Relaxed surfaces of GeNi2Ga2 (P-3m1)

Miller indices refer to the conventional cell with roughly a = 4.0 Å, c = 5.0 Å. A slab's termination, or an adsorbate's site, needn't be the most stable one. Unless it was free, the lattice is the bulk crystal's, which may come from another functional.

A (01-11) slab (6 Ga, 3 Ge and 6 Ni atoms), relaxed in RPBE:
15
Lattice="4.1165 0 0 -2.0583 6.1538 0 0 0 21.544" pbc="T T F"
Ga 2.058 3.543 7.198
Ni 0 4.973 7.493
Ge 0 0.117 7.7
Ni 2.058 1.286 8.377
Ga 0 2.834 8.717
Ga 0 5.383 9.922
Ni 0 0.8 10.205
Ge 2.058 2.065 10.772
Ni 0 3.331 11.339
Ga 2.058 4.902 11.622
Ga 0 1.296 12.827
Ni 2.058 2.845 13.167
Ge 0 4.014 13.844
Ni 2.058 5.311 14.051
Ga 2.058 0.587 14.346

A (01-11) slab with C added as an adsorbate (1 C, 12 Ga, 6 Ge and 12 Ni atoms), relaxed in RPBE with the first 16 atoms held:
31
Lattice="2.0583 6.1538 0 -8.233 0 0 0 0 21.544" pbc="T T F"
Ga -6.175 3.543 5.948
Ga -2.058 3.543 5.948
Ni -4.117 4.973 6.243
Ni 0 4.973 6.243
Ge -4.117 0.117 6.45
Ge 0 0.117 6.45
Ni -6.175 1.286 7.127
Ni -2.058 1.286 7.127
Ga -4.117 2.834 7.467
Ga 0 2.834 7.467
Ga -4.117 5.383 8.672
Ga 0 5.383 8.672
Ni -4.117 0.8 8.955
Ni 0 0.8 8.955
Ge -6.175 2.065 9.522
Ge -2.058 2.065 9.522
Ni -4.122 3.33 10.057
Ni -0.04 3.302 10.078
Ga -6.197 4.84 10.345
Ga -2.076 4.974 10.414
Ga 0.262 1.139 11.476
Ga -4.162 1.347 11.634
Ni -6.132 2.872 11.904
Ni -2.161 2.986 11.855
Ge -0.011 3.688 12.612
Ge -4.163 4.268 12.559
Ni -6.389 5.378 12.835
Ni -1.882 5.417 12.878
Ga -1.942 1.141 13.269
Ga -6.108 0.712 13.51
C -0.034 5.388 13.504

A (01-11) slab with C added as an adsorbate (1 C, 12 Ga, 6 Ge and 12 Ni atoms), relaxed in RPBE with the first 16 atoms held:
31
Lattice="2.0583 6.1538 0 -8.233 0 0 0 0 21.544" pbc="T T F"
Ga -6.175 3.543 5.948
Ga -2.058 3.543 5.948
Ni -4.117 4.973 6.243
Ni 0 4.973 6.243
Ge -4.117 0.117 6.45
Ge 0 0.117 6.45
Ni -6.175 1.286 7.127
Ni -2.058 1.286 7.127
Ga -4.117 2.834 7.467
Ga 0 2.834 7.467
Ga -4.117 5.383 8.672
Ga 0 5.383 8.672
Ni -4.117 0.8 8.955
Ni 0 0.8 8.955
Ge -6.175 2.065 9.522
Ge -2.058 2.065 9.522
Ni -4.102 3.345 10.088
Ni -0.013 3.363 10.094
Ga -6.168 4.864 10.345
Ga -2.067 4.947 10.424
Ga -0.015 1.313 11.524
Ga -4.084 1.266 11.601
Ni -6.135 2.728 11.817
Ni -2.082 2.885 11.843
Ge -0.076 4.012 12.63
Ge -4.05 3.986 12.664
Ni -6.179 4.977 12.793
Ni -2.061 5.396 12.908
C -0.015 0.548 13.458
Ga -6.192 0.664 13.487
Ga -2.061 0.665 13.542

A (01-11) slab (12 Ga, 6 Ge and 12 Ni atoms), relaxed in RPBE with the first 16 atoms held:
30
Lattice="2.0583 6.1538 0 -8.233 0 0 0 0 21.544" pbc="T T F"
Ga -6.175 3.543 5.948
Ga -2.058 3.543 5.948
Ni -4.117 4.973 6.243
Ni 0 4.973 6.243
Ge -4.117 0.117 6.45
Ge 0 0.117 6.45
Ni -6.175 1.286 7.127
Ni -2.058 1.286 7.127
Ga -4.117 2.834 7.467
Ga 0 2.834 7.467
Ga -4.117 5.383 8.672
Ga 0 5.383 8.672
Ni -4.117 0.8 8.955
Ni 0 0.8 8.955
Ge -6.175 2.065 9.522
Ge -2.058 2.065 9.522
Ni -4.118 3.33 10.086
Ni -0.002 3.333 10.089
Ga -6.175 4.9 10.37
Ga -2.057 4.902 10.372
Ga -4.121 1.298 11.578
Ga 0.008 1.296 11.573
Ni -6.176 2.848 11.921
Ni -2.058 2.846 11.916
Ge -4.114 4.026 12.59
Ge 0.002 4.019 12.601
Ni -6.172 5.313 12.801
Ni -2.053 5.311 12.801
Ga -6.172 0.594 13.111
Ga -2.054 0.592 13.087

A (01-11) slab with CH3 added as an adsorbate (1 C, 12 Ga, 6 Ge, 3 H and 12 Ni atoms), relaxed in RPBE with the first 16 atoms held:
34
Lattice="2.0583 6.1538 0 -8.233 0 0 0 0 21.544" pbc="T T F"
Ga -6.175 3.543 5.948
Ga -2.058 3.543 5.948
Ni -4.117 4.973 6.243
Ni 0 4.973 6.243
Ge -4.117 0.117 6.45
Ge 0 0.117 6.45
Ni -6.175 1.286 7.127
Ni -2.058 1.286 7.127
Ga -4.117 2.834 7.467
Ga 0 2.834 7.467
Ga -4.117 5.383 8.672
Ga 0 5.383 8.672
Ni -4.117 0.8 8.955
Ni 0 0.8 8.955
Ge -6.175 2.065 9.522
Ge -2.058 2.065 9.522
Ni -4.122 3.316 10.072
Ni 0.002 3.335 10.102
Ga -6.162 4.902 10.345
Ga -2.069 4.9 10.339
Ga -4.026 1.295 11.622
Ga -0.092 1.312 11.645
Ni -6.188 2.846 11.882
Ni -2.058 2.87 11.869
Ge -4.124 3.996 12.583
Ge -0.002 4.104 12.552
Ni -6.149 5.298 12.746
Ni -2.095 5.296 12.742
Ga -6.174 0.592 13.024
Ga -2.066 0.666 13.379
C -2.081 1.05 15.357
H -1.175 1.61 15.627
H -2.966 1.652 15.603
H -2.11 0.108 15.92
